Relaxed structures: Fm-3m Pd(100) on Pm-3m Fe4N(100)

2 cells of Pd(100) on 1 of Fe4N(100), with [010] along [010]; the film is strained by −2.8% and −2.8% in the plane and +4.0% along its normal. The learned potential PET-MAD placed the film on the substrate, for up to three pairs of terminations. DFT then relaxed up to 6 Å on each side of the interface, with the rest of the substrate held and the rest of the film rigid, and the same atoms of each slab alone.

The interface (Fe16N4Pd12), relaxed in r2SCAN+rVV10:
32
Lattice="3.7894 0 0 0 3.7894 0 0 0 38.4" pbc="T T F"
Fe 1.895 0 6.616
Fe 0 1.895 6.616
N 1.895 1.895 6.616
Fe 0 0 8.511
Fe 1.895 1.895 8.511
Fe 1.895 0 10.405
Fe 0 1.895 10.405
N 1.895 1.895 10.405
Fe 0 0 12.3
Fe 1.895 1.895 12.3
Fe 1.895 0 14.195
Fe 0 1.895 14.195
N 1.895 1.895 14.195
Fe 0 0 16.08
Fe 1.895 1.895 16.079
Fe 1.894 0 17.98
N 1.894 1.895 17.96
Fe 3.789 1.895 17.981
Fe 1.892 1.894 19.918
Fe 3.788 3.788 19.851
Pd 3.786 1.894 21.698
Pd 1.892 3.788 21.698
Pd 1.89 1.894 23.757
Pd 3.785 3.788 23.754
Pd 3.783 1.893 25.778
Pd 1.889 3.788 25.778
Pd 1.888 1.892 27.791
Pd 3.782 3.787 27.791
Pd 3.778 1.886 29.808
Pd 1.883 3.781 29.808
Pd 1.882 1.887 31.816
Pd 3.777 3.781 31.816

The strained slab of Fm-3m Pd(100) alone (Pd12), relaxed in r2SCAN+rVV10:
12
Lattice="3.7894 0 0 0 3.7894 0 0 0 24" pbc="T T F"
Pd 3.779 1.892 6.917
Pd 1.884 3.787 6.917
Pd 1.884 1.892 8.936
Pd 3.779 3.787 8.937
Pd 3.778 1.893 10.976
Pd 1.883 3.787 10.976
Pd 1.883 1.892 13.003
Pd 3.777 3.787 13.003
Pd 3.773 1.886 15.02
Pd 1.878 3.781 15.02
Pd 1.877 1.887 17.027
Pd 3.772 3.781 17.027
